Relaxed crystal structures

Zn3RuW4O16 (P2/c), relaxed in r2SCAN+U:
{"group": "P2/c", "cell": {"a": 9.879, "b": 5.726, "c": 10.532, "beta": 117.92}, "sites": [["Ru", "2e", 0, 0.3554, 0.25], ["Zn", "2f", 0.5, 0.3214, 0.25], ["Zn", "4g", 0.2525, 0.6786, 0.2491], ["W", "4g", 0.1257, 0.1761, -0.0007], ["W", "4g", 0.626, 0.1832, 0.0019], ["O", "4g", 0.088, 0.8922, 0.1099], ["O", "4g", 0.5858, 0.8933, 0.1085], ["O", "4g", 0.338, 0.8966, 0.6065], ["O", "4g", 0.84, 0.8933, 0.6106], ["O", "4g", 0.1089, 0.3655, 0.1274], ["O", "4g", 0.6144, 0.3756, 0.1311], ["O", "4g", 0.3621, 0.3779, 0.6259], ["O", "4g", 0.8619, 0.381, 0.6269]]}

Zn3OsW4O16 (P2/c), relaxed in r2SCAN+U:
{"group": "P2/c", "cell": {"a": 9.909, "b": 5.725, "c": 10.53, "beta": 118.14}, "sites": [["Os", "2e", 0, 0.3558, 0.25], ["Zn", "2f", 0.5, 0.3212, 0.25], ["Zn", "4g", 0.2528, 0.6781, 0.2489], ["W", "4g", 0.1262, 0.1728, -0.0004], ["W", "4g", 0.6255, 0.1834, 0.0017], ["O", "4g", 0.0889, 0.8913, 0.1108], ["O", "4g", 0.5857, 0.8924, 0.1088], ["O", "4g", 0.3391, 0.898, 0.6057], ["O", "4g", 0.8418, 0.892, 0.612], ["O", "4g", 0.1061, 0.3602, 0.1282], ["O", "4g", 0.6156, 0.3754, 0.1323], ["O", "4g", 0.3617, 0.3793, 0.6253], ["O", "4g", 0.8633, 0.384, 0.6263]]}

Zn7OsW8O32 (P2), relaxed in r2SCAN+U:
{"group": "P2", "cell": {"a": 9.871, "b": 5.72, "c": 10.533, "beta": 117.68}, "sites": [["Os", "1a", 0, 0.353, 0], ["Zn", "1b", 0, 0.6725, 0.5], ["Zn", "1c", 0.5, 0.322, 0], ["Zn", "1d", 0.5, 0.68, 0.5], ["Zn", "2e", 0.2524, 0.6797, 0.0005], ["Zn", "2e", 0.2494, 0.3231, 0.4988], ["W", "2e", 0.1273, 0.1757, 0.7471], ["W", "2e", 0.1242, 0.8206, 0.2528], ["W", "2e", 0.6272, 0.1843, 0.752], ["W", "2e", 0.6228, 0.8178, 0.2488], ["O", "2e", 0.0886, 0.8836, 0.8582], ["O", "2e", 0.0861, 0.0991, 0.3618], ["O", "2e", 0.5879, 0.8955, 0.8601], ["O", "2e", 0.5839, 0.11, 0.3566], ["O", "2e", 0.3362, 0.8967, 0.3551], ["O", "2e", 0.3395, 0.104, 0.8589], ["O", "2e", 0.8351, 0.893, 0.3583], ["O", "2e", 0.8424, 0.1056, 0.8616], ["O", "2e", 0.1042, 0.356, 0.8759], ["O", "2e", 0.1141, 0.6224, 0.3807], ["O", "2e", 0.6186, 0.379, 0.8822], ["O", "2e", 0.6099, 0.6281, 0.3781], ["O", "2e", 0.3608, 0.3769, 0.3767], ["O", "2e", 0.3633, 0.6211, 0.8771], ["O", "2e", 0.8601, 0.3782, 0.3775], ["O", "2e", 0.8662, 0.6134, 0.8746]]}

Zn3PtW4O16 (P-1), relaxed in r2SCAN+U:
{"group": "P-1", "cell": {"a": 9.567, "b": 6.066, "c": 9.754, "alpha": 92.3, "beta": 92.36, "gamma": 82.17}, "sites": [["Pt", "2i", 0.2461, 0.6393, 0.132], ["Zn", "2i", 0.7675, 0.7161, 0.112], ["Zn", "2i", 0.2698, 0.7013, 0.6094], ["Zn", "2i", 0.7641, 0.7114, 0.6086], ["W", "2i", -0.0088, 0.1713, 0.1296], ["W", "2i", 0.5039, 0.1696, 0.1283], ["W", "2i", 0.0002, 0.1814, 0.6283], ["W", "2i", 0.5011, 0.1729, 0.6298], ["O", "2i", 0.1059, 0.3226, 0.2255], ["O", "2i", 0.6162, 0.3411, 0.2162], ["O", "2i", 0.1155, 0.35, 0.7121], ["O", "2i", 0.6206, 0.3428, 0.7092], ["O", "2i", 0.1089, 0.8842, 0.2181], ["O", "2i", 0.6077, 0.8819, 0.2166], ["O", "2i", 0.1153, 0.8965, 0.7189], ["O", "2i", 0.609, 0.8893, 0.7161], ["O", "2i", 0.3658, 0.3754, 0.0468], ["O", "2i", 0.8685, 0.3887, 0.0447], ["O", "2i", 0.3654, 0.3728, 0.5503], ["O", "2i", 0.8639, 0.3763, 0.5476], ["O", "2i", 0.3906, 0.9273, 0.018], ["O", "2i", 0.8968, 0.9073, 0.0263], ["O", "2i", 0.3935, 0.9139, 0.5283], ["O", "2i", 0.8945, 0.9107, 0.5264]]}

Mg3RuW4O16 (P2/c), relaxed in r2SCAN+U:
{"group": "P2/c", "cell": {"a": 9.884, "b": 5.698, "c": 10.555, "beta": 117.89}, "sites": [["Ru", "2e", 0, 0.3556, 0.25], ["Mg", "2f", 0.5, 0.3279, 0.25], ["Mg", "4g", 0.2501, 0.6658, 0.2495], ["W", "4g", 0.1256, 0.1744, -0.0002], ["W", "4g", 0.6244, 0.1834, -0.0003], ["O", "4g", 0.0876, 0.8904, 0.1094], ["O", "4g", 0.5862, 0.8904, 0.1085], ["O", "4g", 0.3383, 0.8968, 0.6065], ["O", "4g", 0.8394, 0.8922, 0.6097], ["O", "4g", 0.1114, 0.3681, 0.1286], ["O", "4g", 0.615, 0.3748, 0.1305], ["O", "4g", 0.363, 0.3801, 0.627], ["O", "4g", 0.8623, 0.3803, 0.6258]]}

LiCuWO4 (R-3), relaxed in r2SCAN+U:
{"group": "R-3", "cell": {"a": 14.574, "c": 9.612}, "sites": [["Li", "18f", 0.0219, 0.2129, 0.0854], ["Cu", "18f", 0.0274, 0.2177, 0.4158], ["W", "18f", 0.2156, 0.1941, 0.2473], ["O", "18f", 0.0971, 0.2032, 0.2443], ["O", "18f", 0.3294, 0.3242, 0.2498], ["O", "18f", 0.214, 0.1227, 0.4005], ["O", "18f", 0.2173, 0.1259, 0.0936]]}

Mg3RhW4O16 (P-1), relaxed in r2SCAN+U:
{"group": "P-1", "cell": {"a": 9.375, "b": 5.715, "c": 9.885, "alpha": 90.08, "beta": 90.8, "gamma": 88.91}, "sites": [["Rh", "2i", 0.2472, 0.6461, 0.1272], ["Mg", "2i", 0.7504, 0.6678, 0.125], ["Mg", "2i", 0.2501, 0.6722, 0.6239], ["Mg", "2i", 0.7503, 0.6726, 0.6222], ["W", "2i", -0.0006, 0.1738, 0.1245], ["W", "2i", 0.5042, 0.1785, 0.1256], ["W", "2i", 0.0037, 0.1838, 0.6247], ["W", "2i", 0.502, 0.178, 0.6251], ["O", "2i", 0.1238, 0.3614, 0.2081], ["O", "2i", 0.6298, 0.3744, 0.2012], ["O", "2i", 0.1281, 0.3812, 0.6999], ["O", "2i", 0.63, 0.3723, 0.7011], ["O", "2i", 0.1068, 0.8867, 0.2168], ["O", "2i", 0.6075, 0.8896, 0.2178], ["O", "2i", 0.1094, 0.8992, 0.7174], ["O", "2i", 0.6065, 0.8898, 0.7169], ["O", "2i", 0.3726, 0.3775, 0.0486], ["O", "2i", 0.8702, 0.3777, 0.0479], ["O", "2i", 0.3727, 0.3769, 0.5502], ["O", "2i", 0.8704, 0.3757, 0.55], ["O", "2i", 0.3919, 0.8986, 0.0302], ["O", "2i", 0.8915, 0.8916, 0.0317], ["O", "2i", 0.3917, 0.8957, 0.532], ["O", "2i", 0.8919, 0.8933, 0.5313]]}

Mg3RuW4O16 (P-1), relaxed in r2SCAN+U:
{"group": "P-1", "cell": {"a": 9.884, "b": 5.705, "c": 10.546, "alpha": 89.49, "beta": 117.91, "gamma": 90.31}, "sites": [["Ru", "2i", 0.8735, 0.6464, 0.0011], ["Mg", "2i", 0.3757, 0.6675, 0.0003], ["Mg", "2i", 0.1256, 0.667, 0.4998], ["Mg", "2i", 0.6246, 0.6695, 0.5], ["W", "2i", 0.7533, 0.1791, 0.7513], ["W", "2i", 0.2532, 0.1762, 0.7492], ["W", "2i", -0.0011, 0.1779, 0.2536], ["W", "2i", 0.4977, 0.1829, 0.2491], ["O", "2i", 0.7405, 0.3794, 0.8776], ["O", "2i", 0.2357, 0.3654, 0.8765], ["O", "2i", 0.9877, 0.3793, 0.3781], ["O", "2i", 0.487, 0.3769, 0.3772], ["O", "2i", 0.7158, 0.8934, 0.8614], ["O", "2i", 0.2139, 0.8863, 0.8574], ["O", "2i", 0.9615, 0.8962, 0.3603], ["O", "2i", 0.4595, 0.8948, 0.356], ["O", "2i", 0.0143, 0.3752, 0.1225], ["O", "2i", 0.5093, 0.378, 0.1198], ["O", "2i", 0.263, 0.3761, 0.6211], ["O", "2i", 0.7622, 0.3768, 0.6217], ["O", "2i", 0.0333, 0.8939, 0.1408], ["O", "2i", 0.5355, 0.8943, 0.1411], ["O", "2i", 0.2902, 0.891, 0.642], ["O", "2i", 0.789, 0.895, 0.642]]}

Mg3RuW4O16 (P-1), relaxed in r2SCAN+U:
{"group": "P-1", "cell": {"a": 10.066, "b": 5.67, "c": 10.474, "alpha": 89.74, "beta": 117.62, "gamma": 90.14}, "sites": [["W", "2i", -0.0037, 0.3579, 0.2349], ["Mg", "2i", 0.4974, 0.3196, 0.2427], ["Mg", "2i", 0.2507, 0.6611, 0.2411], ["Mg", "2i", 0.7448, 0.6621, 0.2427], ["Ru", "2i", 0.1244, 0.1406, -0.0014], ["W", "2i", 0.876, 0.1683, 0.5021], ["W", "2i", 0.6187, 0.1781, -0.0099], ["W", "2i", 0.3797, 0.183, 0.5048], ["O", "2i", 0.0983, 0.8918, 0.1097], ["O", "2i", 0.9143, 0.8881, 0.3917], ["O", "2i", 0.5855, 0.8856, 0.1117], ["O", "2i", 0.4158, 0.8858, 0.3912], ["O", "2i", 0.3337, 0.8974, 0.6035], ["O", "2i", 0.6529, 0.9043, 0.8955], ["O", "2i", 0.842, 0.8809, 0.6104], ["O", "2i", 0.1627, 0.8862, 0.8843], ["O", "2i", 0.1095, 0.377, 0.1361], ["O", "2i", 0.8888, 0.3669, 0.371], ["O", "2i", 0.6171, 0.3645, 0.1314], ["O", "2i", 0.3856, 0.3699, 0.3698], ["O", "2i", 0.3628, 0.3828, 0.6268], ["O", "2i", 0.633, 0.391, 0.8708], ["O", "2i", 0.8627, 0.3732, 0.6286], ["O", "2i", 0.1354, 0.3868, 0.8672]]}
